Relaxed structures: amorphous Ge11Se66Te23

A learned potential made each cell by melting and quenching, and DFT then relaxed it at 0 K.

A cell of the glass, with its volume free (Ge11Se66Te23), relaxed in r2SCAN+rVV10:
100
Lattice="14.779 0 0 0 14.779 0 0 0 14.779" pbc="T T T"
Se 5.634 11.527 0.049
Ge 3.602 0.868 0.075
Se 13.575 4.202 0.451
Te 13.488 6.923 0.518
Se 8.833 9.591 0.515
Se 4.619 2.897 0.87
Te 4.859 8.678 0.973
Te 14.613 10.401 1.155
Te 0.064 1.447 1.264
Te 8.632 13.346 1.374
Te 10.537 0.558 1.463
Se 6.816 0.359 1.565
Se 10.702 10.753 1.613
Se 1.002 6.797 1.738
Se 3.096 14.316 1.989
Te 3.848 11.01 2.112
Te 13.35 12.521 2.336
Te 7.357 4.026 2.39
Ge 14.757 4.755 2.441
Se 9.375 5.706 2.597
Se 4.26 6.883 2.773
Se 1.307 2.848 2.958
Te 12.215 7.513 3.347
Se 8.182 7.591 3.389
Te 5.396 13.921 3.378
Se 10.058 10.467 3.943
Se 12.96 5.125 4.008
Se 2.39 9.782 4.218
Se 8.501 1.144 4.3
Te 12.529 1.653 4.435
Se 6.109 4.669 4.516
Ge 4.269 8.434 4.573
Se 4.545 1.284 4.655
Se 6.296 9.776 4.752
Te 13.945 11.588 4.889
Se 10.224 12.468 5.105
Se 1.864 5.487 5.224
Te 7.94 13.711 5.499
Te 8.892 6.603 5.681
Te 3.548 12.205 5.767
Te 0.998 13.393 5.829
Te 10.031 2.434 5.896
Se 11.255 7.569 5.88
Ge 6.014 2.758 5.971
Se 2.475 3.343 6.096
Se 14.699 5.884 6.479
Se 4.413 7.365 6.702
Te 13.742 1.904 6.865
Ge 6.191 8.913 6.984
Se 4.177 14.257 7.296
Se 4.342 3.586 7.499
Se 7.661 2.465 7.569
Se 8.305 8.127 7.753
Se 13.31 10.954 7.808
Se 13.061 14.438 7.871
Te 10.446 14.647 7.868
Se 12.739 8.733 8.448
Se 5.664 10.635 8.534
Se 1.06 6.15 8.591
Se 1.606 9.868 9.205
Se 10.095 12.452 9.176
Se 11.614 5.739 9.282
Se 3.744 13.244 9.397
Ge 0.05 8.092 9.471
Se 14.752 11.514 9.602
Se 1.476 3.219 9.759
Se 1.814 14.349 10.041
Te 7.532 10.204 10.212
Se 4.401 6.411 10.427
Se 9.32 2.483 10.541
Se 12.896 2.133 10.667
Ge 11.278 3.853 10.741
Se 2.781 1.602 10.815
Se 8.172 5.869 10.875
Se 9.56 13.656 11.181
Se 14.615 3.568 11.399
Ge 12.037 6.889 11.35
Se 5.68 2.96 11.742
Ge 6.268 6.861 11.842
Se 14.263 7.625 11.754
Se 10.507 8.645 11.901
Ge 7.915 3.777 11.988
Se 2.939 6.925 12.172
Se 14.217 13.671 12.162
Se 6.382 9.202 12.255
Se 0.431 11.569 12.456
Se 9.383 11.955 12.709
Se 11.505 5.059 12.792
Se 2.469 4.804 13.121
Se 4.339 12.474 13.102
Se 4.977 14.72 13.107
Se 11.648 11.419 13.252
Te 10.359 1.362 13.633
Ge 4.711 4.123 13.614
Se 12.522 13.55 13.83
Se 1.51 1.555 13.913
Se 6.118 5.972 14.095
Se 8.727 3.387 14.201
Te 9.774 7.543 14.172
Se 1.616 11.553 14.53

A cell of the glass, with its volume free (Ge11Se66Te23), relaxed in r2SCAN+rVV10:
100
Lattice="14.7989 0 0 0 14.7989 0 0 0 14.7989" pbc="T T T"
Te 4.083 1.549 0.186
Se 7.35 3.072 0.245
Se 0.544 14.063 0.226
Se 13.666 0.834 0.438
Se 6.519 9.202 0.534
Se 8.945 6.227 0.554
Se 0.644 9.815 0.613
Se 6.58 0.928 0.884
Te 1.871 4.615 1.086
Se 5.934 4.498 1.491
Ge 11.164 6.19 1.468
Se 12.373 4.149 1.74
Ge 13.651 8.652 1.651
Se 5.287 12.801 1.731
Te 8.716 9.607 1.779
Te 12.095 14.137 1.914
Te 10.019 1.07 1.986
Se 1.859 14.646 2.129
Te 8.79 12.321 2.151
Se 2.97 12.574 2.247
Se 12.277 10.347 2.551
Se 3.272 5.592 2.974
Se 14.577 7.043 3.152
Se 7.197 5.077 3.414
Se 0.617 3.108 3.577
Se 10.62 7.069 3.616
Te 11.177 2.95 3.652
Se 0.999 10.693 4.089
Se 6.021 9.458 4.183
Te 3.184 3.089 4.252
Ge 13.51 10.545 4.576
Se 7.346 1.542 4.712
Ge 12.757 7.01 4.67
Se 8.358 12.48 4.726
Se 4.506 14.036 4.998
Te 2.39 8.316 5.067
Se 4.063 10.349 5.08
Te 0.359 13.651 5.268
Te 6.136 3.809 5.358
Se 9.543 10.643 5.546
Se 12.743 12.548 5.517
Se 2.715 0.608 5.678
Te 0.64 4.552 5.715
Se 14.015 1.074 5.829
Se 12.937 5.046 5.992
Ge 7.593 9.329 6.034
Te 4.698 6.64 6.138
Se 6.296 0.084 6.236
Se 12.913 8.867 6.155
Se 8.053 7.003 6.534
Te 9.893 0.794 6.56
Te 9.954 3.42 7.389
Se 1.299 8.547 7.399
Se 10.205 6.896 7.472
Se 3.997 3.125 7.969
Se 13.61 0.939 8.114
Se 3.62 5.564 8.243
Se 6.857 9.692 8.263
Se 11.509 14.614 8.344
Se 3.365 8.399 8.585
Te 11.883 11.327 8.968
Te 6.491 12.087 9.028
Se 7.164 1.292 9.46
Se 6.886 5.197 9.529
Ge 5.671 3.152 9.64
Se 14.606 4.414 9.598
Ge 9.115 2.642 9.723
Se 4.081 12.011 9.805
Te 9.892 7.889 9.865
Se 1.717 1.27 9.971
Te 12.396 8.855 10.165
Se 14.302 13.244 10.618
Te 9.952 12.179 10.719
Se 1.727 5.061 10.791
Se 2.309 8.822 10.761
Se 10.813 1.44 10.925
Se 12.865 5.399 10.852
Se 8.463 4.42 11.143
Se 14.608 0.706 11.281
Ge 2.495 2.886 11.544
Se 6.037 8.889 11.478
Ge 4.105 10.272 11.459
Se 4.841 2.971 11.855
Se 0.07 11.845 12.341
Te 11.355 13.445 12.781
Se 10.569 2.793 12.89
Se 9.555 9.322 12.894
Te 12.798 4.02 12.987
Se 9.265 6.975 13.129
Se 7.177 12.364 13.103
Ge 7.261 9.969 13.206
Se 3.734 14.43 13.321
Te 1.219 8.191 13.546
Se 1.606 2.393 13.665
Se 3.501 10.889 13.675
Se 12.76 11.607 13.663
Se 3.503 5.305 14
Ge 5.053 12.644 14.153
Se 3.584 7.61 14.352
Se 12.416 7.57 14.765

A cell of the glass, with its volume free (Ge11Se66Te23), relaxed in r2SCAN+rVV10:
100
Lattice="14.6325 0 0 0 14.6325 0 0 0 14.6325" pbc="T T T"
Ge 14.561 0.546 0.233
Ge 10.909 8.667 0.156
Se 5.197 11.049 0.44
Ge 10.072 3.78 0.635
Se 13.637 2.703 0.877
Ge 7.241 13.661 0.971
Se 5.172 0.18 1.192
Ge 3.774 12.833 1.163
Se 11.456 2.021 1.532
Se 6.999 11.486 1.882
Se 9.004 0.26 2.057
Se 2.438 4.256 2.238
Se 6.112 7.934 2.209
Se 13.881 8.135 2.211
Se 10.107 8.07 2.311
Se 11.805 11.691 2.32
Se 8.877 4.859 2.365
Se 3.63 7.834 2.398
Se 14.329 14.3 2.463
Se 13.566 5.8 2.577
Te 0.43 11.896 2.608
Se 2.291 2.011 2.912
Te 6.879 3.191 2.96
Se 2.863 12.359 3.333
Se 0.89 5.259 3.725
Te 10.701 10.13 3.783
Se 6.892 8.989 4.092
Te 4.396 1.415 4.247
Se 5.746 5.117 4.162
Se 8.37 0.423 4.332
Se 11.305 3.631 4.637
Te 3.136 8.863 4.597
Se 12.159 14.574 5.226
Se 12.557 8.963 5.259
Se 11.988 5.712 5.463
Te 8.325 7.392 5.636
Te 9.89 13.536 5.739
Se 6.76 11.794 5.793
Ge 12.309 2.118 6.203
Te 2.724 6.597 6.188
Se 14.558 2.874 6.331
Ge 5.578 4.324 6.392
Se 3.886 2.632 6.451
Se 0.12 11.323 6.638
Te 6.413 13.967 7.134
Te 12.238 10.642 7.197
Se 3.898 13.634 7.175
Se 7.603 3.468 7.299
Se 10.715 6.195 7.436
Te 5.557 10.174 7.373
Se 0.482 13.521 7.382
Se 4.741 6.136 7.711
Se 0.644 7.725 8.141
Te 7.764 8.586 8.146
Se 10.946 2.147 8.15
Te 1.248 1.875 8.346
Se 9.433 10.433 8.344
Te 1.984 9.942 8.576
Ge 11.365 4.373 8.852
Se 11.7 13.051 9.089
Se 13.712 4.66 9.385
Te 3.823 12.414 9.441
Ge 6.852 2.918 9.496
Se 4.888 1.541 9.659
Te 13.141 8.198 9.694
Te 14.463 13.338 9.938
Se 3.87 8.572 9.978
Se 14.12 1.299 10.055
Se 8.513 1.408 10.346
Se 9.922 5.003 10.621
Se 6.355 4.896 10.731
Se 2.383 14.036 10.706
Se 2.567 4.383 11.122
Se 13.574 6.113 11.216
Se 10.792 12.473 11.165
Te 9.942 9.966 11.27
Se 6.767 10.38 11.503
Te 6.637 12.928 11.537
Ge 9.667 2.924 11.749
Se 13.47 9.971 11.668
Se 4.43 9.776 11.909
Se 5.125 1.545 12.009
Ge 4.665 3.908 12.142
Se 11.902 2.287 12.222
Se 0.969 10.662 12.249
Te 0.823 3.878 12.949
Se 11.329 0.132 13.069
Se 13.42 13.743 13.244
Te 5.05 7.135 13.441
Se 8.212 13.634 13.419
Se 9.965 6.876 13.536
Te 2.044 1.286 13.608
Te 2.244 7.165 13.595
Se 8.385 3.092 13.721
Se 9.913 10.578 13.869
Se 2.251 13.113 14.077
Se 11.569 5.297 14.211
Se 4.981 4.678 14.348
Se 1.744 9.539 14.251
Se 13.316 8.537 14.62

A cell of the glass, with its volume free (Ge11Se66Te23), relaxed in r2SCAN+rVV10:
100
Lattice="14.6884 0 0 0 14.6884 0 0 0 14.6884" pbc="T T T"
Ge 4.29 1.023 0.093
Te 13.059 4.741 0.162
Se 9.258 11.096 0.263
Se 11.889 0.75 0.436
Te 3.408 10.309 0.389
Te 13.316 11.233 0.511
Se 4.987 13.603 0.65
Se 10.064 7.518 0.974
Te 1.465 8.524 1.16
Se 0.391 12.803 1.347
Ge 4.205 4.434 1.405
Se 0.288 5.464 1.542
Se 7.332 11.101 1.656
Se 6.636 8.88 1.808
Se 3.379 2.26 1.942
Se 6.576 4.612 1.899
Te 7.162 0.369 2.225
Te 9.848 5.23 2.154
Te 11.36 11.968 2.407
Se 3.304 6.022 3.045
Te 13.555 2.224 3.327
Te 3.063 12.4 3.286
Se 9.001 1.943 3.359
Se 0.635 3.919 3.483
Te 13.659 12.471 4.046
Se 1.93 14.514 4.028
Se 10.702 0.474 4.065
Se 6.201 3.692 4.06
Se 12.616 6.085 4.176
Se 13.93 8.049 4.219
Se 5.982 14.253 4.356
Se 10.328 6.545 4.488
Ge 4.955 5.591 4.702
Te 10.056 10.062 4.749
Te 1.446 10.564 4.675
Se 8.609 12.196 4.817
Se 3.785 9.442 5.101
Te 3.935 1.06 5.235
Se 6.527 7.307 5.276
Se 12.173 2.746 5.596
Se 12.625 11.334 6.232
Te 9.726 14.03 6.155
Se 1.74 2.827 6.266
Se 14.41 8.071 6.568
Se 0.722 5.973 6.726
Se 13.446 0.218 6.908
Se 8.73 9.171 6.87
Se 4.079 13.032 6.889
Te 13.041 4.837 6.966
Se 4.331 5.041 6.963
Se 8.385 4.417 7.082
Ge 6.567 5.929 7.258
Te 4.426 10.327 7.399
Se 10.441 7.795 7.633
Te 14.522 12.642 7.563
Se 5.352 1.745 7.773
Ge 0.353 1.808 7.793
Ge 5.53 14.113 8.46
Se 7.704 13.229 8.783
Se 13.689 3.35 9
Te 4.124 7.645 9.159
Se 11.371 9.347 9.171
Se 1.571 0.577 9.408
Te 9.357 4.946 9.399
Se 6.638 6.882 9.431
Ge 3.69 1.65 9.567
Se 13.499 6.971 9.774
Se 13.369 12.319 9.857
Te 6.721 11.17 9.979
Se 3.725 3.852 10.464
Se 14.529 10.38 10.48
Se 8.891 2.695 10.572
Se 4.759 14.559 10.698
Se 3.421 11.262 10.763
Se 11.976 0.502 11.093
Se 9.883 11.937 11.134
Se 0.271 5.798 11.168
Se 4.434 9.148 11.258
Te 11.571 8.056 11.385
Se 11.085 2.599 11.532
Se 1.45 11.259 11.97
Se 1.408 7.631 12.059
Se 8.989 8.887 12.151
Se 10.63 5.566 12.439
Se 6.227 12.046 12.373
Ge 3.845 3.223 12.747
Se 11.689 11.95 12.854
Ge 8.48 12.38 12.974
Se 2.545 1.244 13.119
Se 14.134 3.189 13.156
Ge 11.189 14.313 13.171
Se 8.838 14.685 13.432
Se 5.893 2.302 13.527
Ge 9.077 7.057 13.541
Se 7.259 5.493 13.701
Se 14.677 8.501 13.783
Se 3.389 5.219 13.958
Te 9.193 3.857 14.145
Te 14.376 1.011 14.61
Se 5.267 8.584 14.623

A cell of the glass, with its volume free (Ge11Se66Te23), relaxed in r2SCAN+rVV10:
100
Lattice="14.8317 0 0 0 14.8317 0 0 0 14.8317" pbc="T T T"
Se 8.766 5.359 0.173
Ge 11.162 5.382 0.225
Te 1.138 13.913 0.222
Se 11.894 7.578 0.821
Se 14.545 1.037 0.94
Se 4.192 8.784 0.924
Se 5.622 10.695 1.019
Te 11.225 10.992 1.01
Se 8.167 7.509 1.062
Se 0.464 9.296 1.219
Ge 14.203 7.186 1.316
Te 2.509 5.043 1.355
Se 12.261 3.816 1.667
Se 5.102 2.533 2.04
Se 10.716 13.953 2.058
Te 6.275 6.994 2.629
Se 10.196 1.342 2.845
Se 4.742 13.943 2.928
Te 9.649 10.095 3.103
Ge 4.867 11.573 3.116
Te 1.398 3.163 3.161
Se 6.971 3.331 3.194
Te 12.947 13.454 3.41
Ge 12.524 5.254 3.519
Se 14.46 6.626 3.6
Te 8.255 12.396 3.622
Se 10.555 6.531 3.905
Se 2.833 10.634 3.873
Te 8.092 1.339 4.318
Se 14.327 10.447 4.526
Se 3.33 3.295 4.771
Se 6.464 10.981 4.811
Te 1.606 12.73 4.766
Se 7.555 6.741 4.923
Se 3.651 7.387 5.115
Se 3.781 14.129 5.075
Se 12.222 11.801 5.242
Se 12.497 3.888 5.46
Se 0.457 1.55 5.945
Ge 10.785 5.442 6.006
Te 10.189 13.729 6.019
Ge 3.08 5.275 6.065
Ge 5.67 6.999 6.329
Se 0.067 9.106 6.358
Te 12.908 0.795 6.69
Se 8.748 4.518 6.878
Se 0.908 5.521 6.938
Se 6.505 13.486 7.052
Se 4.994 5.018 7.484
Ge 0.739 3.243 7.633
Se 11.926 6.724 7.631
Se 3.107 11.13 7.62
Te 13.893 13.191 7.563
Se 6.41 8.657 7.844
Se 8.687 12.725 7.801
Te 6.042 0.915 7.992
Se 0.852 10.51 8.066
Te 9.769 7.842 8.397
Se 2.754 2.503 8.645
Se 10.758 10.215 8.745
Se 9.756 3.824 8.925
Se 10.588 1.614 9.13
Se 13.684 3.066 9.059
Se 0.759 14.23 9.253
Se 4.762 8.344 9.501
Se 12.843 9.681 9.611
Se 4.046 10.587 9.667
Se 5.025 0.437 10.27
Se 9.03 0.555 10.544
Te 3.212 4.282 10.488
Se 14.434 4.788 10.508
Te 5.978 2.955 11.036
Se 14.703 13.066 11.075
Te 10.809 6.326 11.231
Se 12.516 14.047 11.153
Se 6.502 5.654 11.566
Se 1.146 3.663 11.882
Te 8.85 2.722 12.003
Ge 12.54 9.374 11.955
Se 3.019 7.498 12.265
Se 14.432 7.967 12.342
Te 5.683 12.62 12.367
Se 10.38 8.508 12.455
Se 5.94 10.102 12.597
Se 12.094 4.807 12.973
Se 2.426 0.164 13.125
Te 4.604 5.663 13.239
Se 2.192 11.095 13.159
Se 13.28 11.233 13.31
Se 12.077 14.476 13.391
Ge 3.822 9.367 13.453
Ge 0.289 9.769 13.74
Se 13.114 1.663 13.953
Se 3.049 2.246 14.043
Se 9.526 11.346 14.011
Te 8.901 13.966 14.175
Te 5.626 2.482 14.261
Se 8.922 2.07 14.425
Se 6.404 13.532 14.645
Se 0.466 5.538 14.787

A cell of the glass, with its volume free (Ge11Se66Te23), relaxed in r2SCAN+rVV10:
100
Lattice="14.7411 0 0 0 14.7411 0 0 0 14.7411" pbc="T T T"
Se 4.581 4.676 0.026
Se 10.898 6.936 0.159
Se 7.222 14.425 0.21
Se 11.174 0.092 0.389
Se 2.995 14.474 0.387
Te 7.017 4.011 0.52
Se 0.24 9.349 0.721
Te 0.551 4.284 0.828
Se 5.6 8.583 0.893
Se 2.262 10.582 1.121
Ge 1.406 12.826 1.183
Ge 12.578 13.178 1.317
Se 10.042 3.355 1.475
Se 11.413 11.109 1.603
Se 4.919 12.004 1.881
Te 9.114 14.424 1.92
Ge 10.186 5.714 2.014
Se 2.866 1.3 2.124
Se 0.647 2.088 2.137
Se 6.261 2.318 2.374
Se 4.214 4.956 2.369
Se 0.489 6.054 2.59
Te 13.285 9.673 2.577
Te 2.881 7.068 2.665
Se 5.848 9.994 2.733
Se 8.132 6.558 2.943
Se 13.459 14.149 3.3
Se 12.001 6.38 3.417
Se 0.741 12.963 3.477
Se 12.703 2.823 4.345
Te 7.753 3.188 4.277
Se 7.085 13.782 4.416
Te 4.786 0.154 4.913
Se 2.175 3.758 5
Se 10.581 0.222 5.114
Ge 8.937 7.041 5.111
Ge 11.95 4.887 5.244
Se 0.682 9.525 5.297
Ge 8.278 0.851 5.352
Te 3.662 11.768 5.405
Se 10.259 8.983 5.506
Se 10.536 12.598 5.471
Te 3.837 5.556 5.64
Se 2.946 9.389 6.041
Se 13.85 1.889 6.175
Se 9.762 5.032 6.192
Se 7.058 7.639 6.443
Ge 0.422 3.857 6.644
Se 2.34 0.667 6.684
Se 13.625 5.667 6.74
Se 14.032 8.92 7.074
Ge 8.611 9.287 7.235
Se 5.399 4.261 7.311
Se 13.845 12.812 7.29
Se 11.499 12.283 7.554
Te 5.158 0.501 7.693
Se 7.685 1.059 7.685
Se 7.461 11.345 7.664
Te 2.611 13.127 7.72
Se 10.846 2.769 8.287
Ge 14.346 10.82 8.518
Se 11.292 7.398 8.64
Se 1.673 3.787 8.66
Se 5.755 10.339 8.949
Ge 5.096 5.609 9.215
Se 3.399 7.27 9.162
Se 9.723 9.035 9.319
Se 1.864 10.28 9.29
Se 11.593 0.872 9.435
Se 7.2 6.541 9.834
Se 9.808 4.139 9.892
Te 13.945 1.679 10.097
Se 12.89 10.925 10.304
Se 0.469 4.97 10.444
Se 11.383 5.846 10.387
Te 3.113 1.537 10.761
Se 10.097 12.928 10.757
Te 6.182 13.697 10.868
Te 8.659 0.235 10.971
Ge 2.551 5.986 10.993
Te 1.401 13.997 10.976
Se 4.374 4.427 11.176
Te 6.669 10.143 11.423
Te 13.66 8.529 11.474
Se 6.255 7.561 11.708
Te 1.818 10.477 11.831
Se 3.3 12.559 12.045
Se 4.985 0.733 12.296
Se 10.322 9.896 12.728
Te 13.747 1.649 12.833
Se 10.142 12.199 13.034
Se 14.614 6.414 13.051
Se 2.157 6.977 13.112
Se 12.488 3.863 13.15
Te 8.678 6.818 13.529
Se 12.586 9.633 13.507
Te 10.054 3.336 13.62
Te 7.867 9.301 14.486
Se 14.306 13.016 14.453
Se 6.277 12.311 14.682
